Relaxed structures from a DFT study of an O vacancy in amorphous In2O3

They can include metastable forms and reference structures, such as a clean host or a free molecule. Learned potentials proposed many of the starting structures, and made any amorphous part.

A periodic cell (In72O107), relaxed in r2SCAN:
179
Lattice="13.4489 0 0 0 13.4489 0 0 0 13.4489" pbc="T T T"
O 9.051 3.917 0.243
In 4.935 10.322 0.212
In 2.407 7.732 0.315
O 6.717 1.724 0.429
In 13.285 10.472 0.368
In 2.148 12.864 0.402
O 9.615 0.589 0.542
O 3.948 6.392 0.579
In 10.634 8.34 0.862
O 12.105 1.656 1.044
O 7.024 7.507 1.1
O 3.329 11.325 1.077
In 8.431 11.961 1.062
In 7.914 5.501 1.214
O 6.876 10.523 1.192
O 3.598 0.656 1.33
In 10.195 2.575 1.313
O 1.327 9.206 1.326
In 11.527 13.08 1.329
O 1.018 6.392 1.367
O 0.385 12.337 1.443
O 4.249 8.882 1.63
In 2.286 2.233 1.676
In 12.687 5.066 1.686
O 3.562 3.88 1.767
O 12.2 9.492 1.921
O 11.602 6.801 2.029
O 10.213 11.618 2.06
O 0.724 3.627 2.161
In 5.055 7.052 2.204
In 7.236 1.446 2.471
O 6.166 5.134 2.568
In 7.491 9.084 2.567
O 9.536 8.687 2.729
In 2.809 10.057 2.712
O 7.575 12.9 2.74
O 11.335 3.718 2.809
In 13.439 7.929 2.77
O 8.827 2.619 2.907
In 2.032 5.206 2.892
In 12.818 2.264 3.209
O 8.873 5.627 3.173
O 11.997 0.281 3.424
O 1.37 1.276 3.397
In 11.037 10.217 3.447
In 4.823 3.771 3.483
In 0.558 12.78 3.528
O 3.533 6.448 3.61
O 5.641 1.915 3.704
O 0.216 5.942 3.812
In 10.396 6.953 3.843
O 6.415 7.697 3.854
O 1.367 8.839 4.06
O 2.181 11.631 4.11
In 9.818 3.786 4.382
In 7.094 5.798 4.386
O 7.321 10.185 4.423
O 12.785 11.264 4.393
O 2.925 3.775 4.452
O 11.847 8.409 4.463
O 3.914 9.582 4.471
In 8.027 12.197 4.682
O 9.919 11.207 4.918
O 13.352 3.107 5.132
In 2.855 7.746 5.151
In 1.81 2.181 5.328
O 5.522 4.63 5.346
O 10.962 5.416 5.349
O 7.763 0.666 5.43
In 5.671 9.103 5.397
In 11.53 12.69 5.359
In 5.647 0.756 5.494
In 0.876 10.243 5.579
In 3.683 12.1 5.57
O 10.454 2.22 5.655
O 8.228 4.604 5.714
In 13.207 5.273 5.719
O 9.477 7.704 5.713
O 13.296 0.33 5.92
In 8.755 9.649 6.072
In 3.57 4.855 6.289
O 1.91 6.087 6.326
O 4.65 7.377 6.283
O 2.808 0.647 6.366
In 11.496 8.317 6.559
In 12.198 2.239 6.826
O 2.023 8.812 6.838
O 4.8 10.706 6.827
O 7.892 11.435 6.839
O 12.718 9.971 6.876
O 2.065 11.454 6.9
In 9.115 1.241 7.002
In 9.41 5.863 7.008
O 2.414 3.223 7.139
In 6.609 3.979 7.124
O 7.07 8.724 7.052
O 10.518 13.015 7.08
O 5.492 2.097 7.155
O 12.885 6.872 7.188
O 12.866 4.152 7.564
In 1.098 13.223 7.55
O 10.17 9.964 7.782
O 4.808 4.963 8.006
In 5.729 7.162 8.016
O 7.467 5.875 8.055
In 1.326 7.314 8.13
In 3.287 9.909 8.121
In 3.64 1.671 8.172
O 8.059 2.83 8.159
In 6.481 10.569 8.151
O 10.491 7.307 8.272
O 0.122 1.591 8.375
O 10.806 1.78 8.48
O 10.237 4.654 8.506
In 9.335 11.939 8.481
O 8.156 0.179 8.592
In 1.027 3.497 8.799
In 11.984 5.705 8.816
In 12.285 10.37 8.819
O 5.216 9.044 8.988
O 13.199 12.225 9.06
O 2.467 0.11 9.174
In 6.819 1.544 9.353
O 0.807 5.628 9.35
In 9.34 8.681 9.365
O 2.83 8.089 9.483
O 0.146 8.829 9.586
In 12.04 0.605 9.725
O 2.909 3.017 9.728
In 9.684 3.023 9.688
O 8.195 10.448 9.686
O 5.886 11.847 9.658
O 4.917 1.083 9.824
O 2.793 10.959 9.924
In 4.442 4.504 10.052
In 7.501 5.599 10.169
O 5.539 6.474 10.158
O 10.515 12.538 10.336
O 6.362 3.721 10.364
O 11.033 9.54 10.353
In 4.152 12.634 10.35
O 8.282 7.485 10.724
In 1.181 12.449 10.669
In 4.731 8.241 10.845
O 11.809 6.086 10.934
O 8.192 1.722 11.041
In 1.837 9.296 10.953
O 8.974 4.445 11.08
O 0.122 0.732 11.174
O 0.652 3.483 11.223
In 12.46 8.02 11.179
O 11.037 1.962 11.303
In 6.984 11.257 11.302
In 1.206 5.483 11.4
In 2.319 2.015 11.526
O 3.258 5.199 11.617
In 9.622 0.433 11.864
O 2.836 13.355 11.885
O 1.009 7.457 12.014
O 6.201 9.39 12.035
In 10.493 10.809 11.957
O 0.925 10.87 12.032
O 3.473 8.979 12.303
In 7.438 3.175 12.366
In 10.426 5.195 12.375
O 8.594 12.06 12.361
O 5.389 12.269 12.418
O 4.161 2.572 12.485
In 12.831 2.296 12.565
In 7.852 8.156 12.69
O 11.974 9.053 12.826
O 11.806 11.938 13.043
O 6.488 4.87 13.103
In 4.982 0.765 13.245
O 9.279 9.575 13.185
O 11.999 4.227 13.319
In 4.407 4.524 13.323
O 1.312 1.639 13.393
O 9.421 6.714 13.42

A periodic cell (In72O107), relaxed in HSE06:
179
Lattice="13.4489 0 0 0 13.4489 0 0 0 13.4489" pbc="T T T"
O 9.047 3.898 0.235
In 2.4 7.697 0.326
In 5.03 10.221 0.26
In 2.247 12.527 0.271
In 13.288 10.441 0.393
O 9.647 0.577 0.514
O 6.723 1.674 0.488
O 3.91 6.332 0.602
In 10.679 8.312 0.859
O 12.12 1.667 0.984
O 7.042 7.483 1.087
In 8.474 11.942 1.082
O 3.408 0.596 1.178
In 7.921 5.486 1.211
O 6.952 10.476 1.212
O 3.538 11.281 1.19
In 10.203 2.561 1.297
O 1.384 9.22 1.323
In 11.56 13.097 1.268
O 1.005 6.398 1.423
O 0.463 12.327 1.395
In 2.187 2.193 1.63
O 4.274 8.806 1.634
In 12.69 5.047 1.668
O 3.541 3.791 1.788
O 12.235 9.457 1.946
O 10.274 11.624 2.036
O 11.614 6.775 2.055
O 0.697 3.632 2.244
In 5.048 6.993 2.212
In 7.266 1.423 2.511
O 6.153 5.102 2.574
In 7.518 9.029 2.588
O 9.563 8.677 2.708
In 2.856 10.003 2.739
O 7.622 12.88 2.749
O 11.33 3.699 2.792
In 0 7.898 2.815
O 8.855 2.598 2.906
In 2.021 5.181 2.924
In 12.797 2.254 3.236
O 8.864 5.626 3.17
O 12.035 0.263 3.385
O 1.347 1.263 3.4
In 11.055 10.215 3.436
In 4.806 3.735 3.488
In 0.594 12.745 3.46
O 3.522 6.42 3.614
O 5.643 1.891 3.691
In 10.393 6.955 3.844
O 6.427 7.667 3.848
O 0.245 5.951 3.875
O 1.376 8.831 4.079
O 2.202 11.61 4.109
In 9.819 3.794 4.375
In 7.08 5.769 4.375
O 7.335 10.158 4.428
O 12.806 11.28 4.4
O 2.93 3.76 4.481
O 11.838 8.412 4.469
O 3.938 9.51 4.461
In 8.03 12.171 4.692
O 9.924 11.191 4.897
O 13.33 3.096 5.148
In 2.873 7.728 5.162
In 1.784 2.194 5.325
O 5.514 4.616 5.339
O 10.948 5.426 5.338
In 11.532 12.694 5.339
O 7.737 0.634 5.426
In 5.684 9.091 5.397
In 5.633 0.757 5.494
In 0.876 10.239 5.585
In 3.652 12.141 5.598
O 10.428 2.252 5.669
O 8.222 4.626 5.716
In 13.187 5.268 5.738
O 9.489 7.722 5.718
O 13.213 0.358 5.982
In 8.761 9.651 6.093
In 3.566 4.825 6.304
O 1.952 6.1 6.349
O 4.677 7.382 6.281
O 2.741 0.662 6.37
In 11.502 8.313 6.556
In 12.174 2.235 6.841
O 2.041 8.828 6.84
O 4.767 10.716 6.831
O 7.874 11.423 6.837
O 12.734 9.939 6.904
O 2.027 11.477 6.898
In 9.091 1.239 6.986
In 9.401 5.882 7.005
O 10.448 13.007 7.019
O 5.452 2.131 7.107
O 2.376 3.226 7.149
In 6.599 3.988 7.116
O 7.067 8.74 7.052
O 12.893 6.885 7.195
O 12.852 4.158 7.564
In 1.054 13.239 7.562
O 10.17 9.996 7.808
O 4.813 4.973 8.001
In 5.736 7.171 8.009
In 3.616 1.677 8.144
O 7.461 5.885 8.059
In 1.36 7.326 8.111
In 3.268 9.94 8.134
In 6.456 10.578 8.145
O 8.037 2.833 8.153
O 10.479 7.333 8.262
O 0.078 1.59 8.408
O 10.767 1.768 8.469
O 10.239 4.678 8.489
In 9.305 11.954 8.469
O 8.13 0.189 8.581
In 0.994 3.491 8.813
In 11.984 5.723 8.804
In 12.279 10.38 8.828
O 5.217 9.038 8.974
O 13.171 12.233 9.094
O 2.434 0.128 9.164
O 0.814 5.693 9.31
In 6.817 1.562 9.359
In 9.351 8.704 9.386
O 2.816 8.151 9.492
In 11.991 0.621 9.739
O 4.915 1.063 9.737
O 2.942 3.036 9.702
In 9.679 3.053 9.66
O 0.17 8.949 9.693
O 8.179 10.462 9.685
O 5.83 11.802 9.679
O 2.77 10.998 9.932
In 4.462 4.523 10.044
In 7.496 5.615 10.164
O 5.524 6.489 10.164
O 6.367 3.752 10.359
O 11.034 9.553 10.377
O 10.463 12.563 10.353
In 4.126 12.67 10.355
O 8.275 7.496 10.724
In 1.154 12.539 10.678
In 4.742 8.272 10.826
O 11.77 6.126 10.897
O 0.552 3.539 10.986
In 1.867 9.358 10.997
O 8.115 1.71 11.074
O 8.962 4.452 11.063
In 12.486 8.013 11.182
O 13.41 0.677 11.263
O 10.959 2.017 11.27
In 1.218 5.478 11.337
In 6.96 11.274 11.303
In 2.453 2.161 11.539
O 3.227 5.048 11.637
O 2.788 -0.001 11.864
In 9.576 0.458 11.852
In 10.47 10.84 11.944
O 1.046 7.429 12.01
O 6.227 9.389 12.048
O 1.154 11.03 12.216
In 10.411 5.196 12.347
O 3.494 8.949 12.309
In 7.397 3.158 12.39
O 8.572 12.052 12.379
O 5.355 12.286 12.411
In 12.813 2.384 12.472
O 4.333 2.55 12.465
In 7.892 8.154 12.698
O 12.056 9 12.853
O 6.475 4.831 13.149
O 11.832 11.862 13.052
O 1.323 2.233 13.235
O 9.345 9.541 13.159
In 4.988 0.738 13.31
O 12.009 4.282 13.277
In 4.399 4.476 13.367
O 9.442 6.701 13.421

A periodic cell (In72O107), relaxed in r2SCAN:
179
Lattice="13.4489 0 0 0 13.4489 0 0 0 13.4489" pbc="T T T"
O 8.902 3.822 0.162
In 2.261 7.619 0.229
In 5.089 10.287 0.304
In 2.273 12.498 0.251
In 13.294 10.431 0.39
In 5.434 0.588 0.473
O 9.68 0.624 0.496
O 3.939 6.495 0.602
In 10.681 8.324 0.842
O 3.364 0.725 0.919
O 12.251 1.664 0.889
O 7.069 7.487 1.135
In 8.512 12.089 1.133
In 10.249 2.606 1.183
In 7.947 5.468 1.207
O 7.044 10.577 1.208
In 11.647 13.106 1.163
O 1.429 9.185 1.326
O 3.559 11.332 1.263
O 0.963 6.364 1.383
O 0.447 12.344 1.373
In 2.131 2.271 1.451
In 12.647 5.06 1.613
O 3.494 3.882 1.75
O 4.622 9.003 1.9
O 10.365 11.63 1.922
O 12.245 9.478 1.963
O 11.598 6.788 2.052
O 0.677 3.645 2.151
In 5.083 7.036 2.243
O 6.146 5.085 2.54
In 7.469 9.069 2.581
O 11.345 3.699 2.738
O 9.546 8.706 2.692
In 2.89 9.97 2.736
O 8.866 2.758 2.844
In 13.427 7.903 2.815
In 1.994 5.181 2.922
O 7.806 12.903 2.904
In 12.825 2.267 3.192
O 8.873 5.631 3.181
O 11.997 0.305 3.35
O 1.377 1.273 3.272
In 7.481 1.403 3.265
In 10.997 10.257 3.418
In 4.747 3.784 3.455
In 0.562 12.772 3.471
O 3.535 6.41 3.628
O 5.53 1.922 3.717
In 10.372 7.001 3.833
O 0.233 5.946 3.852
O 6.432 7.62 3.905
O 2.118 11.551 4.046
O 1.406 8.778 4.071
In 9.882 3.857 4.351
In 7.078 5.718 4.391
O 12.741 11.296 4.388
O 2.879 3.714 4.479
O 11.857 8.426 4.461
O 7.324 10.072 4.472
O 3.898 9.641 4.604
In 7.595 12.156 4.848
O 9.838 11.238 4.873
O 5.497 12.561 4.94
O 13.374 3.08 5.113
In 2.868 7.699 5.204
In 11.436 12.745 5.232
In 1.811 2.004 5.28
O 10.982 5.453 5.334
O 7.65 0.882 5.4
O 5.506 4.509 5.374
In 5.707 9.063 5.428
In 0.82 10.209 5.531
In 3.67 11.78 5.483
In 5.422 1.037 5.625
O 10.461 2.206 5.563
O 8.238 4.6 5.739
In 13.239 5.256 5.739
O 9.486 7.739 5.713
O 0.057 0.328 5.768
O 3.301 0.638 6.1
In 8.806 9.705 6.082
In 3.501 4.713 6.307
O 1.934 6.046 6.341
O 4.679 7.409 6.306
In 11.522 8.279 6.544
In 12.188 2.251 6.771
O 2.018 11.43 6.849
O 2.018 8.8 6.854
O 12.73 9.923 6.894
O 4.78 10.656 6.944
O 7.875 11.474 6.88
In 9.095 1.308 6.965
In 9.401 5.927 6.995
O 10.54 13.078 7.018
O 7.118 8.773 7.129
O 2.344 3.041 7.161
In 6.603 4.038 7.211
O 12.908 6.855 7.211
O 5.489 2.094 7.446
O 12.874 4.127 7.546
In 0.988 13.113 7.538
O 10.175 10.05 7.827
O 4.745 5.012 7.968
O 7.436 5.927 8.041
In 5.73 7.258 8.049
O 8.035 2.848 8.192
In 1.356 7.318 8.154
In 3.257 9.908 8.172
In 6.477 10.606 8.213
O 0.03 1.485 8.322
In 3.559 1.618 8.266
O 10.499 7.358 8.262
O 10.771 1.828 8.384
O 10.249 4.704 8.444
In 9.325 11.996 8.464
O 8.15 0.248 8.561
In 12.03 5.668 8.828
In 12.251 10.342 8.823
In 0.938 3.386 8.851
O 2.414 0.047 9.034
O 5.251 9.101 9.096
O 13.15 12.199 9.075
O 0.911 5.642 9.295
In 6.708 1.499 9.365
In 9.342 8.711 9.378
O 2.851 8.145 9.516
In 9.685 3.091 9.601
In 11.916 0.617 9.688
O 0.181 8.904 9.662
O 8.2 10.479 9.727
O 5.966 12.01 9.668
O 2.871 3.052 9.813
In 4.362 4.638 9.985
O 2.773 10.99 9.952
O 4.758 1.119 10.066
In 7.454 5.662 10.148
O 6.272 3.799 10.219
O 5.479 6.517 10.154
O 10.421 12.576 10.306
O 11.044 9.532 10.396
In 4.183 12.543 10.506
O 8.278 7.492 10.713
In 1.115 12.562 10.668
O 0.014 3.687 10.778
O 11.675 6.122 10.88
In 4.731 8.28 10.92
O 8.868 4.417 11.01
In 1.847 9.347 11.004
O 7.832 1.599 11.198
O 10.833 2.024 11.184
In 12.467 7.977 11.165
O 13.284 0.631 11.257
In 6.984 11.244 11.346
In 1.182 5.301 11.352
In 3.193 2.02 11.666
O 3.234 5.028 11.699
In 9.486 0.507 11.82
O 2.722 13.388 11.81
O 1.03 7.317 11.932
In 10.431 10.877 11.91
O 6.243 9.335 12.088
In 7.177 3.282 12.196
O 1.161 11.019 12.214
In 10.342 5.154 12.29
In 12.915 2.393 12.37
O 3.444 8.956 12.382
O 5.31 12.09 12.435
O 8.598 12.078 12.395
O 4.969 2.62 12.727
In 7.892 8.1 12.71
O 1.588 2.63 12.903
O 12.161 8.896 12.901
O 11.886 11.838 12.95
O 6.511 5.071 13.023
O 9.378 9.486 13.073
O 11.855 4.175 13.31
In 4.462 4.619 13.413
O 9.443 6.657 13.432

A periodic cell (In72O107), relaxed in HSE06:
179
Lattice="13.4489 0 0 0 13.4489 0 0 0 13.4489" pbc="T T T"
O 8.927 3.828 0.169
In 2.253 7.608 0.222
In 2.291 12.489 0.24
In 5.122 10.297 0.317
In 13.306 10.411 0.38
O 9.664 0.618 0.483
In 5.418 0.661 0.526
O 3.913 6.469 0.62
In 10.708 8.308 0.839
O 12.212 1.66 0.865
O 3.343 0.706 0.962
O 7.09 7.483 1.124
In 8.51 12.1 1.148
In 11.642 13.102 1.145
In 10.234 2.588 1.197
In 7.956 5.472 1.206
O 7.071 10.569 1.224
O 3.556 11.305 1.238
O 1.443 9.174 1.319
O 0.459 12.335 1.344
O 0.958 6.363 1.407
In 2.133 2.265 1.474
In 12.653 5.048 1.608
O 3.497 3.868 1.771
O 4.623 8.994 1.877
O 10.36 11.655 1.938
O 12.258 9.475 1.967
O 11.611 6.775 2.064
O 0.679 3.636 2.171
In 5.078 7.038 2.233
O 6.143 5.1 2.557
In 7.492 9.056 2.58
O 11.353 3.68 2.734
O 9.561 8.698 2.676
In 2.898 9.964 2.723
In 13.43 7.895 2.827
O 8.88 2.739 2.865
In 1.996 5.189 2.929
O 7.794 12.908 2.919
In 12.826 2.26 3.216
O 8.874 5.634 3.177
O 12.026 0.297 3.342
O 1.366 1.263 3.307
In 7.494 1.402 3.301
In 11.005 10.255 3.404
In 0.567 12.751 3.422
In 4.754 3.801 3.469
O 3.525 6.43 3.618
O 5.556 1.954 3.741
In 10.376 7.005 3.828
O 0.258 5.947 3.884
O 6.439 7.624 3.89
O 2.128 11.556 4.02
O 1.406 8.786 4.073
In 9.89 3.866 4.352
In 7.081 5.729 4.381
O 12.762 11.302 4.386
O 2.898 3.734 4.495
O 11.858 8.421 4.455
O 7.327 10.071 4.465
O 3.908 9.645 4.589
O 9.868 11.2 4.875
In 7.557 12.148 4.852
O 5.471 12.571 4.961
O 13.389 3.069 5.124
In 2.87 7.708 5.201
In 11.451 12.722 5.245
In 1.833 2.041 5.28
O 10.978 5.464 5.321
O 7.636 0.867 5.411
O 5.508 4.536 5.382
In 5.71 9.059 5.41
In 0.812 10.208 5.53
In 3.653 11.768 5.476
In 5.407 1.044 5.626
O 10.452 2.249 5.59
O 8.236 4.633 5.733
In 13.23 5.245 5.744
O 9.499 7.757 5.71
O 13.368 0.345 5.865
O 3.286 0.669 6.09
In 8.812 9.715 6.087
In 3.508 4.721 6.327
O 4.678 7.427 6.304
O 1.959 6.06 6.353
In 11.531 8.273 6.531
In 12.196 2.221 6.777
O 2.015 8.814 6.845
O 1.986 11.461 6.818
O 12.729 9.906 6.903
O 4.757 10.658 6.948
O 7.859 11.464 6.872
In 9.091 1.306 6.959
In 9.4 5.946 6.984
O 10.472 13.069 6.98
O 7.105 8.781 7.101
O 2.346 3.053 7.172
In 6.606 4.046 7.2
O 12.909 6.85 7.205
O 5.479 2.108 7.429
O 12.867 4.121 7.543
In 0.948 13.119 7.558
O 10.174 10.075 7.848
O 4.755 5.009 7.976
O 7.435 5.935 8.032
In 5.733 7.262 8.036
In 1.366 7.315 8.134
O 8.025 2.853 8.191
O 10.495 7.378 8.243
In 3.251 9.909 8.167
In 6.465 10.592 8.2
In 3.553 1.612 8.262
O 0.016 1.503 8.371
O 10.765 1.815 8.378
O 10.245 4.73 8.436
In 9.305 12.005 8.46
O 8.137 0.256 8.555
In 12.028 5.68 8.81
In 12.256 10.336 8.828
In 0.935 3.386 8.852
O 2.379 0.064 9.025
O 5.256 9.081 9.085
O 13.133 12.197 9.096
O 0.905 5.646 9.274
In 6.708 1.502 9.36
In 9.369 8.726 9.393
O 2.836 8.162 9.485
In 9.693 3.108 9.569
In 11.896 0.634 9.716
O 0.177 8.916 9.686
O 8.199 10.471 9.722
O 5.957 11.963 9.668
O 2.887 3.049 9.813
O 2.784 11.001 9.935
O 4.767 1.087 10.017
In 4.386 4.631 9.99
In 7.474 5.675 10.126
O 5.494 6.521 10.148
O 6.29 3.823 10.237
O 10.393 12.596 10.317
O 11.057 9.547 10.415
In 4.199 12.53 10.52
O 8.294 7.494 10.709
In 1.113 12.585 10.669
O 0.07 3.684 10.798
O 11.665 6.138 10.852
In 4.753 8.281 10.912
O 8.879 4.425 11.001
In 1.862 9.361 10.986
O 7.784 1.592 11.222
O 10.793 2.025 11.159
In 12.481 7.972 11.171
O 13.261 0.629 11.277
In 1.21 5.317 11.315
In 6.981 11.223 11.338
In 3.161 2.025 11.66
O 3.245 5.021 11.685
In 9.447 0.517 11.815
O 2.731 13.392 11.804
O 1.04 7.294 11.929
In 10.411 10.903 11.9
O 6.26 9.313 12.097
In 7.193 3.298 12.188
O 1.165 11.026 12.197
In 10.356 5.152 12.283
O 3.435 8.913 12.344
In 12.932 2.403 12.381
O 5.305 12.032 12.411
O 8.582 12.071 12.402
O 4.907 2.624 12.71
In 7.923 8.104 12.708
O 1.583 2.587 12.932
O 12.218 8.829 12.932
O 11.874 11.794 12.973
O 6.498 5.013 13.085
O 9.422 9.465 13.054
O 11.89 4.203 13.288
In 4.442 4.605 13.419
O 9.458 6.647 13.424
